Relaxed crystal structures

GaAlSb2 (I-42d), relaxed in HSE06:
{"group": "I-42d", "cell": {"a": 6.158, "c": 12.295}, "sites": [["Al", "4a", 0, 0, 0], ["Ga", "4b", 0, 0, 0.5], ["Sb", "8d", 0.2514, 0.25, 0.125]]}

Ga3AlSbAs3 (Pmm2), relaxed in HSE06:
{"group": "Pmm2", "cell": {"a": 4.101, "b": 8.207, "c": 5.784}, "sites": [["Ga", "1a", 0, 0, 0], ["Sb", "1c", 0.5, 0, 0.2757], ["Ga", "2h", 0.5, 0.2627, 0.5347], ["As", "2g", 0, 0.258, 0.7771], ["Al", "1b", 0, 0.5, 0.0351], ["As", "1d", 0.5, 0.5, 0.2759]]}

Ga3AlSbAs3 (R3m), relaxed in HSE06:
{"group": "R3m", "cell": {"a": 8.205, "c": 10.051}, "sites": [["Sb", "3a", 0, 0, 0], ["As", "9b", 0.5001, 0.4999, -0.0015], ["Al", "3a", 0, 0, 0.2591], ["Ga", "9b", 0.1616, 0.8384, 0.5793]]}

GaAl3SbAs3 (Pmm2), relaxed in HSE06:
{"group": "Pmm2", "cell": {"a": 4.101, "b": 8.205, "c": 5.793}, "sites": [["Ga", "1a", 0, 0, 0], ["Sb", "1c", 0.5, 0, 0.2761], ["Al", "2h", 0.5, 0.2639, 0.5352], ["As", "2g", 0, 0.2584, 0.7758], ["Al", "1b", 0, 0.5, 0.0342], ["As", "1d", 0.5, 0.5, 0.2755]]}

Ga3Al4SbAs6 (Imm2), relaxed in HSE06:
{"group": "Imm2", "cell": {"a": 4.064, "b": 28.447, "c": 5.745}, "sites": [["Ga", "2a", 0, 0, 0], ["Sb", "2b", 0, 0.5, 0.7787], ["Ga", "4d", 0, 0.4234, 0.0348], ["As", "4d", 0, 0.0743, 0.7791], ["Al", "4d", 0, 0.1441, 0.0344], ["As", "4d", 0, 0.3541, 0.7791], ["Al", "4d", 0, 0.2844, 0.0333], ["As", "4d", 0, 0.2143, 0.7804]]}

Ga3Al4SbAs4P2 (Imm2), relaxed in r2SCAN:
{"group": "Imm2", "cell": {"a": 4.017, "b": 28.152, "c": 5.672}, "sites": [["Ga", "2a", 0, 0, 0], ["Sb", "2b", 0, 0.5, 0.7821], ["Ga", "4d", 0, 0.4225, 0.0356], ["As", "4d", 0, 0.0755, 0.7831], ["Al", "4d", 0, 0.1469, 0.0347], ["As", "4d", 0, 0.3517, 0.7851], ["Al", "4d", 0, 0.2823, 0.0489], ["P", "4d", 0, 0.2157, 0.7872]]}

Ga5Al4SbAs6P2 (Imm2), relaxed in HSE06:
{"group": "Imm2", "cell": {"a": 4.023, "b": 36.211, "c": 5.676}, "sites": [["Ga", "2a", 0, 0, 0], ["Sb", "2b", 0, 0.5, 0.782], ["Ga", "4d", 0, 0.4394, 0.0345], ["As", "4d", 0, 0.0587, 0.7806], ["Ga", "4d", 0, 0.1138, 0.0338], ["As", "4d", 0, 0.3846, 0.7829], ["Al", "4d", 0, 0.3291, 0.0326], ["As", "4d", 0, 0.1698, 0.7849], ["Al", "4d", 0, 0.2243, 0.0474], ["P", "4d", 0, 0.2759, 0.7854]]}

Ga5Al4SbAs8 (Imm2), relaxed in HSE06:
{"group": "Imm2", "cell": {"a": 4.056, "b": 36.483, "c": 5.728}, "sites": [["Ga", "2a", 0, 0, 0], ["Sb", "2b", 0, 0.5, 0.779], ["Ga", "4d", 0, 0.4402, 0.0343], ["As", "4d", 0, 0.058, 0.7782], ["Ga", "4d", 0, 0.1124, 0.0339], ["As", "4d", 0, 0.3862, 0.7801], ["Al", "4d", 0, 0.3317, 0.0335], ["As", "4d", 0, 0.1675, 0.7805], ["Al", "4d", 0, 0.2223, 0.0329], ["As", "4d", 0, 0.2771, 0.7805]]}

Ga5Al6SbAs10 (Imm2), relaxed in HSE06:
{"group": "Imm2", "cell": {"a": 4.055, "b": 44.52, "c": 5.713}, "sites": [["Ga", "2a", 0, 0, 0], ["Sb", "2b", 0, 0.5, 0.7796], ["Ga", "4d", 0, 0.451, 0.0344], ["As", "4d", 0, 0.0476, 0.7787], ["Ga", "4d", 0, 0.0922, 0.0339], ["As", "4d", 0, 0.4067, 0.7804], ["Al", "4d", 0, 0.362, 0.0335], ["As", "4d", 0, 0.1374, 0.7807], ["Al", "4d", 0, 0.1824, 0.0327], ["As", "4d", 0, 0.3172, 0.7806], ["Al", "4d", 0, 0.2723, 0.0325], ["As", "4d", 0, 0.2274, 0.7806]]}

Ga3Al4SbAs6 (C2), relaxed in HSE06:
{"group": "C2", "cell": {"a": 12.843, "b": 5.749, "c": 18.164, "beta": 98.08}, "sites": [["Ga", "2a", 0, -0.0376, 0], ["Ga", "4c", 0.2102, 0.4915, 0.0811], ["Ga", "4c", 0.4308, 0.0075, 0.1514], ["Al", "4c", 0.6421, 0.5015, 0.2189], ["Al", "4c", 0.8565, 0.0028, 0.2901], ["Al", "4c", 0.0713, 0.5002, 0.3603], ["Al", "4c", 0.2851, 0.0008, 0.4295], ["Ga", "2b", 0, 0, 0.5], ["Sb", "4c", 0.3579, 0.7456, 0.0375], ["As", "4c", 0.5715, 0.2478, 0.1136], ["As", "4c", 0.7857, 0.7475, 0.1863], ["As", "4c", 0, 0.2485, 0.2554], ["As", "4c", 0.2129, 0.7492, 0.3243], ["As", "4c", 0.4281, 0.2486, 0.3946], ["As", "4c", 0.6432, 0.7492, 0.4654]]}

Ga3Al4SbAs6 (R3), relaxed in HSE06:
{"group": "R3", "cell": {"a": 10.748, "c": 9.958}, "sites": [["Sb", "3a", 0, 0, 0], ["Al", "3a", 0, 0, 0.2644], ["Ga", "9b", 0.4169, 0.1346, 0.2436], ["Al", "9b", 0.5724, 0.8592, 0.2515], ["As", "9b", 0.4298, 0.1421, -0.004], ["As", "9b", 0.5709, 0.8582, 0.0037]]}
